Crystal record: Sc2CuAl3 (P3m1)

This crystal was modelled from Sc2CuGa3 (P3m1; itself a constructed crystal) by replacing Ga by Al.

The geometry is from r2SCAN (our DFT code, 500 eV cutoff) under symmetry constraints. Values from the hybrid HSE06 (our DFT code) and PBEsol (our DFT code) follow a separate relaxation.

Computing times, on virtual CPUs of a shared AMD EPYC server
Method | k-points | One run
r2SCAN (our DFT code) | 10×10×6 | 42 s on 1 CPU
PBEsol (our DFT code) | 10×10×6 | 28 s on 1 CPU
r2SCAN+D3(BJ)-ATM (our DFT code) | 10×10×6 | 33 s on 1 CPU
HSE06 (our DFT code) | 8×8×5 | 50 s on 4 CPUs
One run is the wall time to compute the 6-atom cell from scratch, at fixed geometry with those k-points, plus any analysis of its bands, orbitals and charges, which differs between methods.

HSE06 tends to make a metal's bands too wide and its moments too large, so a GGA is often nearer to measurement. The density of states is a broadened average over interpolated bands, and can be 20% or more from the value at the Fermi level itself.

data_Sc2CuAl3
_symmetry_space_group_name_H-M 'P3m1'
_symmetry_Int_Tables_number 156
_cell_length_a 4.377
_cell_length_b 4.377
_cell_length_c 6.376
_cell_angle_alpha 90
_cell_angle_beta 90
_cell_angle_gamma 120
loop_
_atom_site_label
_atom_site_fract_x
_atom_site_fract_y
_atom_site_fract_z
Sc1 0 0 0.9946
Sc2 0 0 0.4763
Cu1 0.3333 0.6667 0.2072
Al1 0.3333 0.6667 0.7634
Al2 0.6667 0.3333 0.2423
Al3 0.6667 0.3333 0.7133

Formation energy (eV/atom): r2SCAN gives −0.464, HSE06 gives −0.474, PBEsol gives −0.432
Volume per atom (Å³): r2SCAN gives 17.63, HSE06 gives 18.02, PBEsol gives 17.28
Bulk modulus (GPa): r2SCAN gives 84, HSE06 gives 84, PBEsol gives 86
Density of states at E_F (states/eV per atom): r2SCAN gives 0.54, HSE06 gives 0.37, PBEsol gives 0.61
Shear modulus (GPa): r2SCAN gives 62, HSE06 gives 61, PBEsol gives 58

It has no band gap in r2SCAN, and the states at the Fermi level are mainly Sc d and Al p. It has none in HSE06 either. RPA@r2SCAN in the program VASP has no result, as it didn't converge within the allowed steps.

At 0 K, PBEsol finds no imaginary vibration at the zone centre.